Relaxed point defects in La6WO12 (R-3)

Each is one defect in a periodic cell, named by the atoms that it adds and removes. Nearby atoms may have rearranged, and its site needn't be the most stable one. Unless it was free, the lattice is the bulk crystal's, which may come from another functional.

One interstitial Na atom (La48NaO96W8, charge +1), relaxed in r2SCAN:
153
Lattice="10.3057 5.95 6.6237 -10.3057 5.95 6.6237 0 -11.9 6.6237" pbc="T T T"
W 0.002 0 0.005
La -0.83 -2.405 3.437
La 2.5 0.483 3.435
La -1.666 1.925 3.435
O 1.33 -1.638 4.002
O -2.08 -0.33 3.999
O 0.756 1.969 4
O -1.112 -4.749 4.376
O 4.67 1.411 4.376
O -3.555 3.34 4.376
Na 0.001 0.001 4.968
O 3.558 -3.339 5.562
O -4.668 -1.41 5.561
O 1.116 4.75 5.562
O -0.753 -1.968 5.937
O 2.083 0.331 5.938
O -1.327 1.638 5.936
La 1.669 -1.924 6.501
La -2.498 -0.482 6.501
La 0.833 2.406 6.501
La -0.821 -8.227 6.792
La 2.395 -5.556 6.815
La -1.544 -4.07 6.796
La -6.007 0.706 6.815
La 4.299 0.697 6.797
La -2.75 3.374 6.796
La 7.538 3.401 6.792
La -6.712 4.827 6.792
La 3.616 4.851 6.815
O 1.369 -7.665 7.341
O -2.143 -6.26 7.319
O 0.801 -3.931 7.335
O -3.802 1.273 7.335
O 6.496 1.272 7.319
O -7.321 2.65 7.341
O 3.005 2.658 7.335
O -4.347 4.988 7.319
O 5.957 5.017 7.341
O -1.111 -10.682 7.681
O 4.66 -4.54 7.681
O -3.548 -2.605 7.674
O -6.26 -1.764 7.68
O 4.032 -1.771 7.674
O -0.479 4.377 7.674
O 9.809 4.378 7.682
O -8.693 6.305 7.682
O 1.604 6.304 7.68
O 3.551 -9.295 8.887
O -4.657 -7.36 8.881
O 1.114 -1.218 8.88
O -1.61 -0.354 8.88
O 8.705 -0.353 8.881
O -9.823 1.574 8.888
O 0.5 1.573 8.88
O -4.043 7.714 8.881
O 6.276 7.722 8.888
O -0.798 -7.969 9.226
O 2.147 -5.64 9.242
O -1.366 -4.235 9.22
O 4.352 0.934 9.22
O -5.957 0.962 9.242
O -2.982 3.302 9.221
O 7.304 3.293 9.226
O -6.501 4.678 9.227
O 3.813 4.679 9.241
La -2.392 -6.344 9.746
La 6.692 1.1 9.746
La -4.296 5.246 9.746
La 1.548 -7.829 9.765
La 0.824 -3.674 9.769
La -3.592 1.125 9.77
La -7.552 2.576 9.766
La 2.772 2.55 9.769
La 6.009 5.254 9.765
W 0.002 0 9.932
La -5.981 -5.254 10.115
La 4.322 -5.263 10.117
La 7.543 -2.554 10.115
La -2.756 -2.538 10.12
La -6.716 -1.112 10.117
La 3.579 -1.119 10.12
La -0.817 3.658 10.12
La 2.398 6.373 10.118
La -1.557 7.809 10.115
O -3.786 -4.665 10.642
O 6.517 -4.675 10.642
O -7.306 -3.306 10.642
O 2.993 -3.312 10.642
O -4.363 -0.935 10.642
O 5.937 -0.947 10.642
O 1.375 4.248 10.643
O -2.145 5.614 10.641
O 0.793 7.981 10.643
O -6.268 -7.713 10.99
O 4.053 -7.725 10.999
O -0.489 -1.56 10.992
O 9.816 -1.572 10.99
O -8.714 0.354 10.999
O 1.599 0.355 10.992
O -1.105 1.206 10.991
O 4.666 7.372 11
O -3.543 9.286 10.99
O -1.588 -6.304 12.186
O 8.711 -6.305 12.193
O -9.813 -4.39 12.193
O 0.493 -4.377 12.195
O -4.034 1.764 12.196
O 6.256 1.775 12.186
O 3.546 2.614 12.195
O -4.663 4.529 12.186
O 1.108 10.695 12.193
O -5.94 -5.015 12.543
O 4.372 -5.002 12.543
O -2.997 -2.644 12.543
O 7.315 -2.637 12.543
O -6.516 -1.284 12.543
O 3.792 -1.274 12.543
O -0.789 3.919 12.542
O 2.147 6.287 12.544
O -1.371 7.653 12.543
La -3.587 -4.84 13.067
La 6.73 -4.831 13.065
La -7.546 -3.412 13.065
La 2.766 -3.395 13.07
La -4.321 -0.696 13.07
La 5.987 -0.687 13.068
La 1.56 4.093 13.071
La -2.394 5.527 13.067
La 0.821 8.244 13.065
W 0.001 -5.932 13.248
W -5.136 2.967 13.248
W 5.139 2.966 13.248
La -0.829 -2.275 13.428
La 2.387 0.418 13.428
La -1.554 1.858 13.428
O 1.366 -1.703 13.957
O -2.155 -0.329 13.956
O 0.794 2.033 13.956
O -1.108 -4.745 14.305
O 4.666 1.412 14.306
O -3.554 3.334 14.307
O 3.557 -3.333 15.503
O -4.662 -1.413 15.502
O 1.111 4.746 15.503
O -0.791 -2.032 15.853
O 2.158 0.33 15.853
O -1.363 1.703 15.853
La 1.557 -1.857 16.382
La -2.385 -0.418 16.382
La 0.832 2.276 16.381
W -5.136 -2.965 16.56
W 5.139 -2.966 16.561
W 0.002 5.933 16.561

One interstitial B atom (BLa18O36W3, charge +3), loosely relaxed in r2SCAN:
58
Lattice="0 0 -9.9355 5.1528 -8.925 0 -5.1528 -8.925 0" pbc="T T T"
La 2.35 -11.556 -9.762
La -1.474 -10.112 -9.758
La -0.85 -14.117 -9.702
O 1.355 -13.637 -9.161
O -2.163 -12.244 -9.207
O 0.803 -9.908 -9.232
O -0.483 -1.56 -8.96
O -3.735 -8.478 -8.705
O 4.338 -7.764 -8.659
B 0.425 -16.735 -8.006
O 0.465 -4.408 -7.655
O 1.107 -7.153 -7.615
O -1.638 -6.354 -7.6
O 2.184 -11.635 -7.321
O -1.358 -10.224 -7.349
O -0.8 -13.944 -7.238
O 0.623 -16.231 -6.762
La -2.398 -12.336 -6.767
La 0.852 -9.705 -6.809
La 1.554 -13.748 -6.745
W -0.053 -5.919 -6.57
La 3.291 -6.986 -6.351
La -0.799 -2.254 -6.413
La -2.534 -8.569 -6.304
O -3.745 -10.623 -5.888
O 2.972 -9.257 -5.926
O -1.178 -4.722 -5.559
O -0.455 -7.498 -5.479
O 1.515 -5.53 -5.48
O 0.489 -10.43 -4.407
O 1.063 -13.241 -4.332
O -1.612 -12.301 -4.322
O 3.815 -7.195 -4.058
O -3.056 -8.527 -4.006
O -0.79 -2.023 -4.012
La 2.701 -9.38 -3.553
La -3.571 -10.818 -3.534
La 0.782 -15.547 -3.307
W -0.007 -11.936 -3.302
La -0.845 -8.209 -3.08
La 2.381 -5.526 -3.078
La -1.554 -4.101 -3.124
O 1.359 -7.681 -2.559
O 0.8 -3.898 -2.553
O -2.184 -6.289 -2.529
O 1.626 -11.579 -2.283
O -0.485 -13.496 -2.182
O -1.081 -10.714 -2.243
O -3.965 -10.132 -1.073
O 3.5 -9.271 -1.08
O 0.452 -16.36 -1.009
O -0.814 -8.001 -0.652
O -1.365 -4.271 -0.67
O 2.159 -5.66 -0.643
La 1.443 -7.797 -0.155
W -0.056 -0.183 -0.238
La -2.34 -6.331 -0.122
La 0.834 -3.756 -0.146

One interstitial B atom (BLa18O36W3, charge +1), loosely relaxed in r2SCAN:
58
Lattice="0 0 -9.9355 5.1528 -8.925 0 -5.1528 -8.925 0" pbc="T T T"
La -0.794 -14.039 -9.78
La -1.462 -10.085 -9.775
O 1.454 -13.556 -9.188
O -2.193 -12.204 -9.135
O 0.914 -9.833 -9.126
O -3.566 -8.593 -8.858
O 4.072 -7.694 -8.941
O -0.577 -1.566 -8.899
O 1.172 -7.056 -7.743
O -1.531 -6.337 -7.742
O 0.492 -4.313 -7.654
O -0.721 -13.918 -7.347
O -1.31 -10.19 -7.309
La 1.649 -13.959 -6.909
La 0.792 -9.342 -6.842
La -2.3 -12.306 -6.722
W 0.038 -5.891 -6.659
La -2.766 -8.559 -6.469
La 3.624 -7.044 -6.501
La -0.794 -2.257 -6.487
O 1.753 -11.627 -6.376
O -3.801 -10.647 -5.954
O 3.049 -9.237 -6.036
O 0.814 -15.834 -5.937
O -0.433 -7.521 -5.614
O 1.61 -5.579 -5.586
O -1.137 -4.764 -5.611
B 1.211 -11.715 -5.108
O 0.645 -10.599 -4.484
O 1.135 -12.915 -4.447
O -1.765 -12.296 -4.081
O -2.966 -8.594 -4.062
O 3.808 -7.216 -4.078
O -0.775 -2.043 -4.102
La 0.834 -15.644 -3.502
La -3.584 -10.777 -3.46
La 2.861 -9.303 -3.522
La 2.401 -5.509 -3.163
La -1.472 -4.102 -3.155
La -0.813 -8.115 -3.145
W -0.138 -11.928 -2.873
O 1.399 -7.682 -2.643
O -2.155 -6.275 -2.638
O 0.78 -3.917 -2.587
O -0.418 -13.707 -2.321
O 1.769 -11.507 -2.342
O -1.168 -10.446 -2.341
O 0.562 -16.362 -1.111
O 3.58 -9.286 -1.125
O -4.009 -10.193 -1.012
O -0.746 -7.97 -0.705
O 2.215 -5.583 -0.724
O -1.363 -4.259 -0.741
La 1.651 -7.776 -0.227
La -2.365 -6.396 -0.214
La 0.815 -3.656 -0.161
La 2.318 -11.462 -0.101
W -5.131 -8.936 0.001

One interstitial B atom (BLa18O36W3, charge +2, atomic moments summing to 0.9 μB), loosely relaxed in r2SCAN:
58
Lattice="0 0 -9.9355 5.1528 -8.925 0 -5.1528 -8.925 0" pbc="T T T"
La 2.381 -11.529 -9.76
La -1.496 -10.118 -9.757
La -0.832 -14.138 -9.712
O -2.159 -12.256 -9.189
O 0.795 -9.901 -9.213
O 1.365 -13.637 -9.139
O -0.533 -1.742 -9.035
O -3.732 -8.474 -8.714
O 4.338 -7.76 -8.668
B 0.424 -16.734 -8.023
O 1.117 -7.16 -7.608
O -1.629 -6.362 -7.606
O 0.481 -4.421 -7.65
O 2.171 -11.635 -7.291
O -1.364 -10.224 -7.334
O -0.799 -13.943 -7.218
O 0.621 -16.236 -6.77
La -2.397 -12.333 -6.764
La 0.849 -9.706 -6.805
La 1.553 -13.756 -6.749
W -0.052 -5.925 -6.573
La -0.796 -2.235 -6.469
La 3.299 -6.989 -6.353
La -2.546 -8.572 -6.304
O -3.751 -10.623 -5.886
O 2.976 -9.254 -5.925
O -1.176 -4.723 -5.571
O -0.458 -7.506 -5.485
O 1.515 -5.539 -5.472
O 0.491 -10.413 -4.4
O 1.06 -13.229 -4.331
O -1.615 -12.283 -4.318
O 3.806 -7.196 -4.059
O -3.056 -8.533 -4.013
O -0.791 -2.024 -4.023
La -3.591 -10.798 -3.504
La 2.726 -9.375 -3.522
La 0.776 -15.576 -3.268
W 0 -11.93 -3.303
La -0.846 -8.225 -3.085
La 2.383 -5.523 -3.064
La -1.558 -4.101 -3.131
O 1.347 -7.671 -2.579
O -2.163 -6.294 -2.563
O 0.796 -3.895 -2.564
O 1.635 -11.571 -2.289
O -0.49 -13.474 -2.178
O -1.065 -10.706 -2.236
O 0.492 -16.24 -1.024
O -3.877 -10.151 -1.021
O 3.413 -9.232 -1.014
O -0.816 -8.009 -0.662
O -1.38 -4.292 -0.699
O 2.169 -5.656 -0.647
W -0.053 -0.181 -0.254
La 1.453 -7.794 -0.158
La -2.369 -6.347 -0.147
La 0.809 -3.708 -0.136

One interstitial N atom (La18NO36W3, charge -3), loosely relaxed in r2SCAN:
58
Lattice="0 0 -9.9355 5.1528 -8.925 0 -5.1528 -8.925 0" pbc="T T T"
W 5.111 -8.9 -9.898
La -0.877 -14.197 -9.803
La 2.401 -11.497 -9.81
La -1.596 -10.034 -9.835
O -2.149 -12.21 -9.289
O 1.266 -13.577 -9.235
O 0.745 -9.938 -9.248
O -3.587 -8.485 -8.886
O -0.46 -1.574 -8.885
O 3.998 -7.772 -8.808
O 1.039 -7.169 -7.667
O -1.66 -6.341 -7.662
O 0.459 -4.419 -7.64
O -0.997 -14.082 -7.462
O -1.491 -10.025 -7.483
O 2.267 -11.605 -7.388
La -2.282 -12.206 -6.82
La 1.296 -13.625 -6.716
La 0.747 -9.849 -6.718
W -0.078 -5.972 -6.603
La -2.829 -8.405 -6.451
La 3.436 -7.105 -6.392
La -0.813 -2.335 -6.433
O -3.805 -10.567 -5.953
O 0.673 -15.782 -5.894
O -0.109 -11.909 -5.886
O 2.925 -9.31 -5.908
O -1.166 -4.758 -5.552
O -0.61 -7.554 -5.544
O 1.47 -5.736 -5.478
N -2.01 -12.397 -4.325
O 1.155 -13.231 -4.182
O 0.456 -10.187 -4.194
O -0.799 -2.068 -4.073
O -3.058 -8.571 -4.011
O 3.715 -7.22 -3.977
W -0.368 -11.986 -3.731
La 0.754 -15.55 -3.455
La -3.682 -10.767 -3.47
La 2.69 -9.455 -3.417
La -0.871 -8.267 -3.135
La 2.284 -5.556 -3.094
La -1.64 -4.094 -3.077
O 1.299 -7.697 -2.533
O -2.231 -6.306 -2.53
O 0.733 -3.895 -2.499
O -0.603 -13.433 -2.361
O -1.21 -10.736 -2.391
O 2.125 -11.419 -2.168
O 0.417 -16.221 -1.017
O -4.056 -10.082 -1.041
O 3.548 -9.186 -1.027
O -0.828 -7.976 -0.668
O 2.073 -5.659 -0.637
O -1.342 -4.354 -0.582
La 1.489 -7.851 -0.112
La -2.453 -6.374 -0.118
La 0.802 -3.678 -0.14

One interstitial N atom (La18NO36W3, charge -1), loosely relaxed in r2SCAN:
58
Lattice="0 0 -9.9355 5.1528 -8.925 0 -5.1528 -8.925 0" pbc="T T T"
La -0.869 -14.188 -9.753
La 2.281 -11.505 -9.781
La -1.628 -10.003 -9.685
O -2.158 -12.222 -9.25
O 1.337 -13.644 -9.225
O 0.722 -9.848 -9.185
O -0.76 -1.811 -9.025
O 3.921 -7.665 -8.945
O -3.227 -8.197 -8.798
N -4.121 -9.311 -8.424
O -1.5 -6.182 -7.737
O 0.556 -4.33 -7.658
O 1.137 -7.152 -7.646
O -0.782 -13.942 -7.326
O 2.111 -11.588 -7.276
O -1.371 -10.213 -7.263
La 1.579 -13.79 -6.811
La -2.395 -12.341 -6.793
La 0.813 -9.625 -6.795
W 0.01 -5.927 -6.615
La 3.59 -7.062 -6.45
La -0.795 -2.231 -6.539
La -2.821 -8.579 -6.365
O 0.79 -15.819 -5.878
O 2.996 -9.249 -5.935
O -3.77 -10.712 -5.789
O 1.644 -5.568 -5.561
O -1.087 -4.701 -5.574
O -0.498 -7.453 -5.547
O 1.09 -13.113 -4.37
O -1.602 -12.273 -4.355
O 0.461 -10.322 -4.362
O -3.027 -8.605 -3.959
O 3.762 -7.226 -4.016
O -0.815 -2.007 -4.021
La 0.797 -15.573 -3.471
La 2.747 -9.36 -3.498
La -3.615 -10.807 -3.439
W -0.023 -11.905 -3.311
La -1.58 -4.06 -3.171
La -0.84 -8.236 -3.113
La 2.363 -5.531 -3.116
O -2.165 -6.267 -2.653
O 1.355 -7.656 -2.61
O 0.76 -3.928 -2.597
O 1.596 -11.542 -2.285
O -0.494 -13.472 -2.241
O -1.115 -10.709 -2.231
O 0.422 -16.317 -1.058
O -4.094 -10.065 -1.104
O 3.43 -9.347 -1.019
O -1.401 -4.237 -0.753
O -0.807 -7.986 -0.742
O 2.109 -5.62 -0.695
La 1.53 -7.807 -0.165
La -2.37 -6.333 -0.227
La 0.756 -3.608 -0.143
W 5.037 -8.952 -0.01

One interstitial N atom (La18NO36W3, charge +1), loosely relaxed in r2SCAN:
58
Lattice="0 0 -9.9355 5.1528 -8.925 0 -5.1528 -8.925 0" pbc="T T T"
La 2.312 -11.474 -9.841
La -0.865 -14.146 -9.741
La -1.605 -10 -9.704
O 1.334 -13.604 -9.239
O -2.181 -12.213 -9.195
O 0.74 -9.854 -9.226
O 4.021 -7.726 -8.889
O -0.547 -1.599 -8.942
O -3.619 -8.558 -8.823
O 1.073 -7.119 -7.701
O -1.64 -6.325 -7.665
O 0.468 -4.348 -7.686
O 2.06 -11.562 -7.372
O -0.859 -13.928 -7.304
O -1.504 -10.203 -7.252
La 1.514 -13.754 -6.815
La -2.434 -12.358 -6.776
La 0.741 -9.626 -6.807
La -0.939 -2.321 -6.677
W -0.005 -5.936 -6.622
La -2.718 -8.387 -6.419
La 3.59 -7.121 -6.426
O 0.787 -15.793 -5.904
O 2.807 -9.235 -5.901
O -3.906 -10.695 -5.678
O -0.481 -7.477 -5.56
O 1.576 -5.568 -5.566
O -1.159 -4.715 -5.616
N 0.184 -1.016 -5.001
O 1.117 -13.096 -4.373
O -1.56 -12.232 -4.351
O 0.48 -10.293 -4.337
O -0.589 -2.012 -4.233
O -2.832 -8.536 -4.019
O 3.788 -7.192 -4.03
La 0.856 -15.608 -3.51
La 2.752 -9.302 -3.513
W 0.047 -11.895 -3.323
La -3.362 -10.743 -3.28
La -1.514 -4.081 -3.179
La -0.762 -8.173 -3.105
La 2.422 -5.496 -3.119
O 1.436 -7.641 -2.6
O -2.133 -6.192 -2.631
O 0.808 -3.884 -2.602
O 1.706 -11.507 -2.332
O -0.449 -13.409 -2.216
O -1.061 -10.677 -2.204
O 0.508 -16.313 -1.079
O 3.573 -9.274 -1.097
O -3.983 -10.133 -1
O -0.792 -7.941 -0.697
O 2.151 -5.613 -0.71
O -1.388 -4.22 -0.734
La 1.562 -7.805 -0.162
La -2.38 -6.333 -0.183
La 0.802 -3.671 -0.172
W -0.013 -17.815 -0.004

One interstitial N atom (La18NO36W3, charge +3), loosely relaxed in r2SCAN:
58
Lattice="0 0 -9.9355 5.1528 -8.925 0 -5.1528 -8.925 0" pbc="T T T"
W 0.004 -17.836 -9.908
La -0.816 -14.186 -9.803
La 2.439 -11.444 -9.654
O 1.355 -13.567 -9.224
O -2.192 -12.171 -9.233
O 0.658 -9.893 -9.121
O -3.488 -8.644 -8.891
O -0.447 -1.567 -8.869
O 4.093 -7.73 -8.849
O 0.322 -4.548 -7.843
O 1.096 -7.203 -7.684
O -1.727 -6.392 -7.655
O -0.868 -13.965 -7.406
O 2.207 -11.538 -7.291
La -2.725 -12.688 -7.018
La 1.464 -13.695 -6.837
La 0.98 -9.534 -6.786
W -0.117 -6.031 -6.67
O -1.12 -10.766 -6.508
La -2.838 -8.426 -6.451
La 3.615 -7.08 -6.456
La -0.817 -2.28 -6.438
O -3.715 -10.692 -5.989
O 0.805 -15.78 -5.933
O 3.06 -9.259 -5.915
O -0.552 -7.639 -5.65
O 1.539 -5.606 -5.637
O -1.101 -4.806 -5.582
N -1.582 -10.795 -5.297
O -1.534 -12.008 -4.788
O 1.142 -12.999 -4.326
O 0.647 -10.307 -4.278
O -3.113 -8.521 -4.043
O 3.786 -7.191 -4.03
O -0.793 -2.024 -4.047
La 0.814 -15.524 -3.468
La -3.692 -10.692 -3.467
La 2.855 -9.274 -3.442
W 0.251 -11.809 -3.159
La -0.857 -8.2 -3.211
La -1.501 -4.115 -3.16
La 2.295 -5.594 -3.14
O 0.805 -3.898 -2.665
O 1.34 -7.654 -2.624
O -2.153 -6.266 -2.632
O -0.596 -13.336 -2.397
O -1.137 -10.679 -2.375
O 1.666 -11.517 -2.098
O -4.034 -10.114 -1.101
O 0.502 -16.249 -1.025
O 3.556 -9.277 -1.017
O -0.811 -8.002 -0.776
O 2.154 -5.637 -0.723
O -1.395 -4.21 -0.749
La 0.792 -3.656 -0.278
La 1.503 -7.816 -0.178
La -2.382 -6.351 -0.194
La -1.618 -10.04 -0.027

One interstitial N atom (La18NO36W3, charge -2, atomic moments summing to 0.7 μB), loosely relaxed in r2SCAN:
58
Lattice="0 0 -9.9355 5.1528 -8.925 0 -5.1528 -8.925 0" pbc="T T T"
W 5.107 -8.914 -9.901
La -0.877 -14.202 -9.814
La 2.359 -11.489 -9.815
La -1.599 -10.037 -9.832
O -2.165 -12.215 -9.291
O 1.273 -13.591 -9.22
O 0.731 -9.922 -9.222
O -3.592 -8.506 -8.892
O -0.476 -1.576 -8.88
O 3.995 -7.763 -8.827
O 1.034 -7.189 -7.653
O -1.673 -6.337 -7.656
O 0.455 -4.431 -7.663
O -0.995 -14.065 -7.46
O -1.506 -10.064 -7.47
O 2.187 -11.599 -7.358
La -2.378 -12.244 -6.888
La 1.285 -13.648 -6.734
La 0.719 -9.813 -6.723
W -0.083 -5.971 -6.602
La -2.834 -8.419 -6.458
La 3.438 -7.109 -6.406
La -0.86 -2.324 -6.431
O 0.678 -15.779 -5.896
O -3.823 -10.602 -5.945
O 2.913 -9.307 -5.911
O -0.207 -11.941 -5.75
O -1.156 -4.756 -5.553
O -0.602 -7.557 -5.546
O 1.485 -5.699 -5.495
N -1.865 -12.376 -4.329
O 1.236 -13.215 -4.17
O 0.524 -10.172 -4.179
O -0.805 -2.058 -4.054
O -3.052 -8.573 -4.018
O 3.732 -7.217 -3.982
W -0.171 -11.941 -3.648
La 0.779 -15.564 -3.456
La -3.683 -10.748 -3.491
La 2.718 -9.427 -3.405
La -0.863 -8.245 -3.125
La 2.29 -5.586 -3.099
La -1.633 -4.088 -3.079
O 1.308 -7.68 -2.54
O -2.212 -6.305 -2.54
O 0.775 -3.89 -2.539
O -1.177 -10.745 -2.38
O -0.565 -13.392 -2.335
O 1.951 -11.454 -2.199
O -4.073 -10.091 -1.057
O 0.414 -16.237 -1.031
O 3.525 -9.226 -1.021
O -0.829 -7.979 -0.674
O 2.078 -5.656 -0.654
O -1.362 -4.319 -0.618
La 0.798 -3.677 -0.166
La 1.491 -7.845 -0.105
La -2.447 -6.375 -0.124

One interstitial N atom (La18NO36W3, atomic moments summing to 0.7 μB), loosely relaxed in r2SCAN:
58
Lattice="0 0 -9.9355 5.1528 -8.925 0 -5.1528 -8.925 0" pbc="T T T"
La 2.297 -11.527 -9.772
La -0.874 -14.21 -9.747
La -1.505 -10.077 -9.739
O 1.336 -13.649 -9.244
O -2.159 -12.246 -9.239
O 0.759 -9.865 -9.205
O 3.794 -7.731 -9.005
O -0.722 -1.679 -8.997
O -3.024 -8.299 -8.751
N -4.227 -8.804 -8.365
O 1.104 -7.148 -7.652
O -1.508 -6.153 -7.72
O 0.555 -4.311 -7.648
O -0.775 -13.982 -7.345
O 2.128 -11.593 -7.305
O -1.362 -10.243 -7.289
La 1.591 -13.786 -6.808
La -2.374 -12.361 -6.776
La 0.82 -9.637 -6.813
W 0.021 -5.923 -6.612
La 3.624 -7.092 -6.46
La -0.8 -2.265 -6.489
La -2.756 -8.565 -6.307
O 2.99 -9.263 -5.949
O 0.828 -15.806 -5.85
O -3.764 -10.691 -5.823
O 1.663 -5.575 -5.577
O -1.076 -4.683 -5.553
O -0.498 -7.434 -5.528
O 1.078 -13.111 -4.387
O 0.437 -10.344 -4.381
O -1.633 -12.287 -4.34
O 3.769 -7.246 -4.021
O -0.815 -2 -4.015
O -3.044 -8.611 -3.913
La 2.686 -9.364 -3.561
La 0.795 -15.56 -3.484
La -3.612 -10.814 -3.457
W -0.025 -11.924 -3.316
La -1.569 -4.066 -3.161
La -0.849 -8.226 -3.111
La 2.363 -5.535 -3.144
O 1.34 -7.644 -2.625
O -2.177 -6.259 -2.624
O 0.766 -3.917 -2.59
O -0.496 -13.501 -2.251
O 1.573 -11.566 -2.279
O -1.129 -10.719 -2.24
O 3.327 -9.363 -1.123
O 0.448 -16.378 -0.978
O -4.088 -10.089 -0.951
O -0.819 -8.001 -0.738
O 2.108 -5.611 -0.705
O -1.381 -4.222 -0.73
La 1.486 -7.787 -0.174
La -2.332 -6.314 -0.214
W 4.885 -8.998 -0.139
La 0.793 -3.67 -0.146

One interstitial N atom (La18NO36W3, charge +2, atomic moments summing to 0.8 μB), loosely relaxed in r2SCAN:
58
Lattice="0 0 -9.9355 5.1528 -8.925 0 -5.1528 -8.925 0" pbc="T T T"
La 2.314 -11.507 -9.879
La -0.85 -14.181 -9.769
La -1.58 -10.03 -9.685
O 1.343 -13.636 -9.264
O -2.167 -12.253 -9.205
O 0.768 -9.871 -9.22
O -0.538 -1.669 -8.957
O 4.029 -7.78 -8.906
O -3.622 -8.606 -8.814
O 1.08 -7.151 -7.701
O -1.627 -6.342 -7.669
O 0.485 -4.373 -7.713
O 2.072 -11.606 -7.399
O -0.851 -13.988 -7.33
O -1.474 -10.242 -7.246
La 1.51 -13.804 -6.843
La -2.4 -12.419 -6.81
La 0.768 -9.663 -6.809
La -0.957 -2.43 -6.778
W 0.02 -5.964 -6.634
La -2.677 -8.393 -6.441
La 3.629 -7.183 -6.446
O 0.812 -15.823 -5.904
O 2.875 -9.341 -5.913
O -3.878 -10.655 -5.713
O 1.594 -5.593 -5.59
O -1.125 -4.686 -5.641
O -0.482 -7.469 -5.544
N 0.267 -0.94 -5.151
O 1.165 -13.137 -4.398
O -1.521 -12.267 -4.374
O 0.484 -10.333 -4.35
O -0.39 -1.714 -4.244
O 3.786 -7.253 -4.05
O -2.88 -8.63 -3.997
La 0.846 -15.644 -3.512
La 2.715 -9.341 -3.493
W 0.096 -11.952 -3.352
La -3.2 -10.821 -3.21
La 2.419 -5.551 -3.155
La -1.498 -4.125 -3.204
La -0.772 -8.19 -3.113
O -2.119 -6.217 -2.675
O 0.81 -3.872 -2.676
O 1.424 -7.67 -2.617
O 1.757 -11.55 -2.37
O -0.414 -13.477 -2.266
O -0.994 -10.752 -2.181
O 0.527 -16.365 -1.085
O 3.588 -9.322 -1.108
O -3.944 -10.179 -0.997
O 2.161 -5.631 -0.757
O -1.379 -4.26 -0.78
O -0.787 -7.975 -0.717
La 1.565 -7.821 -0.172
La -2.367 -6.362 -0.196
La 0.801 -3.699 -0.196
W 0.002 -0.003 -0.02

One interstitial Ag atom (AgLa18O36W3, charge +3, atomic moments summing to 1.9 μB), loosely relaxed in r2SCAN:
58
Lattice="0 0 -9.9355 5.1528 -8.925 0 -5.1528 -8.925 0" pbc="T T T"
W 0.003 -17.842 -9.922
La 2.383 -11.481 -9.753
La -1.546 -10.027 -9.759
La -0.832 -14.154 -9.749
O 1.363 -13.609 -9.18
O -2.165 -12.207 -9.185
O 0.804 -9.86 -9.179
O -3.54 -8.55 -8.872
O 4.034 -7.702 -8.875
O -0.485 -1.568 -8.869
O -1.602 -6.305 -7.658
O 0.497 -4.378 -7.658
O 1.121 -7.158 -7.65
O -0.816 -13.886 -7.276
O 2.144 -11.605 -7.277
O -1.318 -10.181 -7.281
La 1.513 -13.765 -6.786
La -2.37 -12.256 -6.788
La 0.872 -9.649 -6.786
La -2.599 -8.389 -6.577
La 3.42 -6.97 -6.578
W 0.001 -5.942 -6.582
La -0.816 -2.458 -6.577
O 0.679 -15.93 -5.905
O -3.832 -10.452 -5.905
O 3.168 -9.287 -5.918
O -0.485 -7.502 -5.544
O 1.589 -5.582 -5.541
O -1.106 -4.744 -5.549
Ag 0.002 -17.841 -4.955
O 1.111 -13.087 -4.358
O -1.585 -12.25 -4.364
O 0.49 -10.329 -4.361
O -3.163 -8.546 -3.994
O 3.836 -7.381 -4.007
O -0.674 -1.904 -4.007
La 0.82 -15.375 -3.333
W 0.003 -11.89 -3.324
La -3.418 -10.863 -3.332
La 2.608 -9.444 -3.334
La -0.867 -8.182 -3.119
La 2.378 -5.577 -3.117
La -1.51 -4.065 -3.121
O 1.325 -7.653 -2.624
O -2.14 -6.226 -2.628
O 0.821 -3.947 -2.628
O -1.118 -10.675 -2.257
O -0.491 -13.455 -2.248
O 1.606 -11.526 -2.247
O 0.489 -16.265 -1.04
O -4.029 -10.133 -1.034
O 3.546 -9.284 -1.037
O -0.797 -7.973 -0.725
O 2.167 -5.624 -0.72
O -1.361 -4.227 -0.725
La -2.378 -6.355 -0.154
La 0.831 -3.682 -0.157
La 1.552 -7.804 -0.149

One interstitial Ag atom (AgLa18O36W3, charge -1), relaxed in r2SCAN:
58
Lattice="0 0 -9.9355 5.1528 -8.925 0 -5.1528 -8.925 0" pbc="T T T"
La -0.854 -14.168 -9.773
La 2.385 -11.508 -9.78
La -1.541 -10.029 -9.777
O 1.363 -13.645 -9.208
O -2.194 -12.213 -9.211
O 0.817 -9.854 -9.208
O -3.247 -8.506 -9.103
O 3.827 -7.493 -9.085
O -0.597 -1.853 -9.101
O 1.124 -7.135 -7.643
O -1.587 -6.332 -7.641
O 0.465 -4.381 -7.649
Ag -5.089 -8.917 -7.43
O -0.81 -13.907 -7.297
O 2.137 -11.606 -7.3
O -1.333 -10.197 -7.298
La 1.518 -13.803 -6.82
La -2.402 -12.264 -6.822
La 0.884 -9.65 -6.824
W 0.006 -5.942 -6.615
La -2.545 -8.43 -6.401
La 3.447 -6.954 -6.433
La -0.868 -2.447 -6.419
O 0.823 -15.84 -5.909
O -3.809 -10.642 -5.903
O 2.982 -9.235 -5.906
O -0.422 -7.511 -5.521
O 1.58 -5.533 -5.538
O -1.147 -4.78 -5.542
O 1.101 -13.124 -4.382
O -1.602 -12.251 -4.391
O 0.495 -10.349 -4.393
O 3.772 -7.186 -4.057
O -2.95 -8.607 -4.04
O -0.819 -2.061 -4.045
La 0.824 -15.587 -3.509
La -3.596 -10.786 -3.506
La 2.764 -9.344 -3.507
W -0.003 -11.905 -3.337
La -0.798 -8.238 -3.106
La 2.387 -5.503 -3.116
La -1.59 -4.108 -3.118
O 1.389 -7.639 -2.641
O -2.161 -6.307 -2.643
O 0.766 -3.91 -2.646
O -0.498 -13.462 -2.273
O 1.596 -11.547 -2.278
O -1.11 -10.694 -2.279
O 0.48 -16.247 -1.097
O -4.018 -10.158 -1.098
O 3.501 -9.297 -1.099
O 2.13 -5.585 -0.752
O -1.388 -4.287 -0.755
O -0.747 -7.978 -0.749
La 1.622 -7.796 -0.195
La -2.411 -6.433 -0.198
La 0.78 -3.631 -0.202
W 5.142 -8.929 -0.108
